Relaxed crystal structures

Zn(IO3)2 (P21), relaxed in r2SCAN:
{"group": "P2_1", "cell": {"a": 5.495, "b": 5.173, "c": 9.416, "beta": 90.51}, "sites": [["Zn", "2a", 0.231, 0, 0.2451], ["I", "2a", 0.2631, 0.4325, 0.5669], ["I", "2a", 0.2698, 0.9135, 0.8995], ["O", "2a", 0.0125, 0.7682, 0.3752], ["O", "2a", 0.0928, 0.7157, 0.7761], ["O", "2a", 0.1508, 0.7898, 0.066], ["O", "2a", 0.3382, 0.2217, 0.4188], ["O", "2a", 0.4466, 0.2314, 0.1035], ["O", "2a", 0.4707, 0.2821, 0.6948]]}

Hg(IO3)2 (P21), relaxed in r2SCAN:
{"group": "P2_1", "cell": {"a": 5.991, "b": 4.704, "c": 10.304, "beta": 90.59}, "sites": [["Hg", "2a", 0.2352, 0, 0.2449], ["I", "2a", 0.2603, 0.4416, 0.5737], ["I", "2a", 0.2636, 0.9426, 0.9053], ["O", "2a", 0.9994, 0.7547, 0.3913], ["O", "2a", 0.1134, 0.7318, 0.7845], ["O", "2a", 0.1493, 0.7806, 0.0515], ["O", "2a", 0.3502, 0.2286, 0.4361], ["O", "2a", 0.4699, 0.259, 0.098], ["O", "2a", 0.4352, 0.265, 0.6957]]}

Ca(IO3)2 (P21), relaxed in r2SCAN:
{"group": "P2_1", "cell": {"a": 5.973, "b": 4.908, "c": 10.323, "beta": 90.29}, "sites": [["Ca", "2a", 0.2361, 0, 0.2454], ["I", "2a", 0.2605, 0.4251, 0.5717], ["I", "2a", 0.2646, 0.9213, 0.902], ["O", "2a", 0.9996, 0.7569, 0.3863], ["O", "2a", 0.1039, 0.7262, 0.7853], ["O", "2a", 0.1596, 0.7772, 0.0511], ["O", "2a", 0.3398, 0.224, 0.4326], ["O", "2a", 0.4706, 0.2438, 0.107], ["O", "2a", 0.4423, 0.2636, 0.6903]]}

Zr(SeO3)2 (P21), relaxed in r2SCAN:
{"group": "P2_1", "cell": {"a": 5.487, "b": 5.62, "c": 9.386, "beta": 90.31}, "sites": [["Zr", "2a", 0.234, 0, 0.2449], ["Se", "2a", 0.2606, 0.3997, 0.5602], ["Se", "2a", 0.2733, 0.8764, 0.8905], ["O", "2a", -0.0055, 0.7842, 0.362], ["O", "2a", 0.0759, 0.7066, 0.7955], ["O", "2a", 0.1918, 0.7992, 0.0603], ["O", "2a", 0.3007, 0.2033, 0.4264], ["O", "2a", 0.4659, 0.2157, 0.1253], ["O", "2a", 0.4759, 0.2971, 0.6782]]}

Cd(IO3)2 (P21), relaxed in r2SCAN:
{"group": "P2_1", "cell": {"a": 5.823, "b": 4.964, "c": 10.07, "beta": 90.34}, "sites": [["Cd", "2a", 0.2337, 0, 0.2442], ["I", "2a", 0.2615, 0.4263, 0.5716], ["I", "2a", 0.2661, 0.9215, 0.9022], ["O", "2a", 0.0041, 0.7541, 0.3851], ["O", "2a", 0.1088, 0.7221, 0.7807], ["O", "2a", 0.1507, 0.7772, 0.0538], ["O", "2a", 0.346, 0.2208, 0.431], ["O", "2a", 0.4611, 0.2443, 0.1009], ["O", "2a", 0.4472, 0.2645, 0.6942]]}

Cd(IO3)2 (P21), relaxed in PBEsol:
{"group": "P2_1", "cell": {"a": 5.765, "b": 4.93, "c": 9.923, "beta": 90.49}, "sites": [["Cd", "2a", 0.2315, 0, 0.2447], ["I", "2a", 0.2628, 0.4303, 0.5717], ["I", "2a", 0.2682, 0.9251, 0.9025], ["O", "2a", 0.0092, 0.7515, 0.3903], ["O", "2a", 0.1146, 0.7219, 0.7744], ["O", "2a", 0.1413, 0.7756, 0.0542], ["O", "2a", 0.3594, 0.2199, 0.4298], ["O", "2a", 0.4541, 0.2429, 0.095], ["O", "2a", 0.4443, 0.2621, 0.7004]]}

Cd(IO3)2 (P3), relaxed in r2SCAN:
{"group": "P3", "cell": {"a": 10.099, "c": 4.884}, "sites": [["Cd", "1a", 0, 0, 0.5], ["Cd", "1b", "1/3", "2/3", 0.0154], ["Cd", "1c", "2/3", "1/3", 0.0132], ["I", "3d", 0.3462, -0.0026, 0.4444], ["I", "3d", 0.6803, -0.0026, 0.951], ["O", "3d", 0.2253, 0.0621, 0.2834], ["O", "3d", 0.2696, 0.8177, 0.2623], ["O", "3d", 0.5219, 0.1092, 0.252], ["O", "3d", 0.785, 0.9294, 0.7495], ["O", "3d", 0.7359, 0.1789, 0.7814], ["O", "3d", 0.496, 0.8826, 0.7843]]}

SrNb2O6 (Pmc21), relaxed in r2SCAN:
{"group": "Pmc2_1", "cell": {"a": 7.94, "b": 5.589, "c": 5.598}, "sites": [["Sr", "2a", 0, 0.2475, 0.02], ["Nb", "4c", 0.2605, 0.7499, 0.0268], ["O", "2a", 0, 0.7665, -0.0011], ["O", "2b", 0.5, 0.7331, -0.0006], ["O", "4c", 0.2412, 0.0034, 0.2493], ["O", "4c", 0.2254, 0.5028, 0.2552]]}

SrNb2O6 (P21), relaxed in r2SCAN:
{"group": "P2_1", "cell": {"a": 5.573, "b": 5.579, "c": 7.997, "beta": 90.01}, "sites": [["Sr", "2a", 0.2484, 0.02, 0], ["Nb", "2a", 0.7491, 0.0255, 0.2716], ["Nb", "2a", 0.7506, 0.0265, 0.7492], ["O", "2a", 0.7625, 1.0035, -0.0039], ["O", "2a", 0.7368, 1.0049, 0.5035], ["O", "2a", 0.0014, 0.2509, 0.2394], ["O", "2a", 0.0049, 0.2545, 0.7613], ["O", "2a", 0.5029, 0.2555, 0.2272], ["O", "2a", 0.5, 0.2589, 0.7731]]}

Ti(SeO3)2 (P21), relaxed in PBEsol:
{"group": "P2_1", "cell": {"a": 5.197, "b": 5.517, "c": 8.783, "beta": 89.98}, "sites": [["Ti", "2a", 0.2338, 0, 0.2448], ["Se", "2a", 0.2653, 0.4197, 0.5539], ["Se", "2a", 0.2818, 0.8694, 0.8911], ["O", "2a", 0.0148, 0.7957, 0.3746], ["O", "2a", 0.0843, 0.6965, 0.7799], ["O", "2a", 0.1635, 0.7983, 0.0702], ["O", "2a", 0.3295, 0.215, 0.4128], ["O", "2a", 0.4422, 0.1957, 0.1053], ["O", "2a", 0.4794, 0.307, 0.6894]]}

Cd(IO3)2 (P1), relaxed in PBEsol:
{"group": "P1", "cell": {"a": 5.809, "b": 4.757, "c": 15.35, "alpha": 90.09, "beta": 101.09, "gamma": 90.09}, "sites": [["Cd", "1a", 0, 0, 0], ["Cd", "1a", 0.6698, -0.0117, 0.3351], ["Cd", "1a", 0.3647, 0.5004, 0.6705], ["I", "1a", 0.1155, 0.4137, 0.226], ["I", "1a", 0.5569, 0.9352, 0.1136], ["I", "1a", 0.802, 0.4319, 0.5515], ["I", "1a", 0.2322, 0.9325, 0.4524], ["I", "1a", 0.4486, 0.43, 0.8966], ["I", "1a", 0.9154, 0.9294, 0.7722], ["O", "1a", 0.181, 0.2265, 0.1292], ["O", "1a", 0.3182, 0.2294, 0.3138], ["O", "1a", 0.8432, 0.23, 0.2348], ["O", "1a", 0.5144, 0.7405, 0.2131], ["O", "1a", 0.3342, 0.746, 0.0327], ["O", "1a", 0.8169, 0.7451, 0.0929], ["O", "1a", 0.8533, 0.2162, 0.4575], ["O", "1a", 1.0226, 0.2559, 0.636], ["O", "1a", 0.5425, 0.2458, 0.575], ["O", "1a", 0.1791, 0.7197, 0.5464], ["O", "1a", 0.0165, 0.7539, 0.3667], ["O", "1a", 0.4935, 0.7457, 0.4314], ["O", "1a", 0.5165, 0.2678, 0.796], ["O", "1a", 0.6471, 0.2208, 0.9795], ["O", "1a", 0.1754, 0.2385, 0.9001], ["O", "1a", 0.8437, 0.7688, 0.8723], ["O", "1a", 0.719, 0.7219, 0.6876], ["O", "1a", 0.1897, 0.7391, 0.7707]]}

Hg(IO3)2 (P3), relaxed in PBEsol:
{"group": "P3", "cell": {"a": 10.168, "c": 4.717}, "sites": [["Hg", "1a", 0, 0, 0.5], ["Hg", "1b", "1/3", "2/3", 0.0056], ["Hg", "1c", "2/3", "1/3", 0.0113], ["I", "3d", 0.3442, 0.9968, 0.464], ["I", "3d", 0.6787, 0.998, 0.9721], ["O", "3d", 0.2327, 0.0721, 0.2878], ["O", "3d", 0.26, 0.8161, 0.2704], ["O", "3d", 0.5232, 0.1025, 0.2663], ["O", "3d", 0.7782, 0.921, 0.7663], ["O", "3d", 0.7457, 0.181, 0.787], ["O", "3d", 0.4951, 0.8923, 0.7846]]}

CaTa2O6 (Pmc21), relaxed in PBEsol:
{"group": "Pmc2_1", "cell": {"a": 7.797, "b": 5.402, "c": 5.489}, "sites": [["Ca", "2a", 0, 0.2544, 0.04], ["Ta", "4c", 0.2599, 0.7531, 0.0052], ["O", "2a", 0, 0.8229, 0.9761], ["O", "2b", 0.5, 0.6825, 0.0058], ["O", "4c", 0.2672, 0.0472, 0.1982], ["O", "4c", 0.1975, 0.5334, 0.2744]]}

Cd(IO3)2 (P21), relaxed in r2SCAN:
{"group": "P2_1", "cell": {"a": 11.677, "b": 4.877, "c": 10.118, "beta": 90.07}, "sites": [["Cd", "2a", 0.6263, -0.0074, 0.7491], ["Cd", "2a", 0.8778, 0, 0.2513], ["I", "2a", 0.6339, 0.4246, 0.0778], ["I", "2a", 0.8663, 0.4266, 0.5712], ["I", "2a", 0.3829, 0.4328, 0.595], ["I", "2a", 0.1158, 0.4403, 0.0885], ["O", "2a", 0.6827, 0.2343, 0.934], ["O", "2a", 0.7108, 0.2378, 0.205], ["O", "2a", 0.4936, 0.2701, 0.1037], ["O", "2a", 0.9288, 0.2488, 0.4315], ["O", "2a", 0.9549, 0.273, 0.6994], ["O", "2a", 0.7362, 0.2265, 0.5926], ["O", "2a", 0.4209, 0.2579, 0.4416], ["O", "2a", 0.4639, 0.2305, 0.713], ["O", "2a", 0.2454, 0.2648, 0.621], ["O", "2a", 0.1642, 0.2698, 0.9387], ["O", "2a", 0.2091, 0.2647, 0.2062], ["O", "2a", 0.9861, 0.241, 0.1093]]}

Sr(IO3)2 (P21), relaxed in r2SCAN:
{"group": "P2_1", "cell": {"a": 6.486, "b": 4.069, "c": 10.879, "beta": 86.79}, "sites": [["Sr", "2a", 0.2887, 0, 0.2473], ["I", "2a", 0.2283, 0.6531, 0.5663], ["I", "2a", 0.2222, 1.1157, 0.8929], ["O", "2a", 1.0099, 0.9234, 0.4062], ["O", "2a", 0.0542, 0.8947, 0.7939], ["O", "2a", 0.1742, 0.8823, 0.0336], ["O", "2a", 0.3245, 0.4639, 0.4229], ["O", "2a", 0.5188, 0.4614, 0.1473], ["O", "2a", 0.369, 0.4144, 0.6743]]}
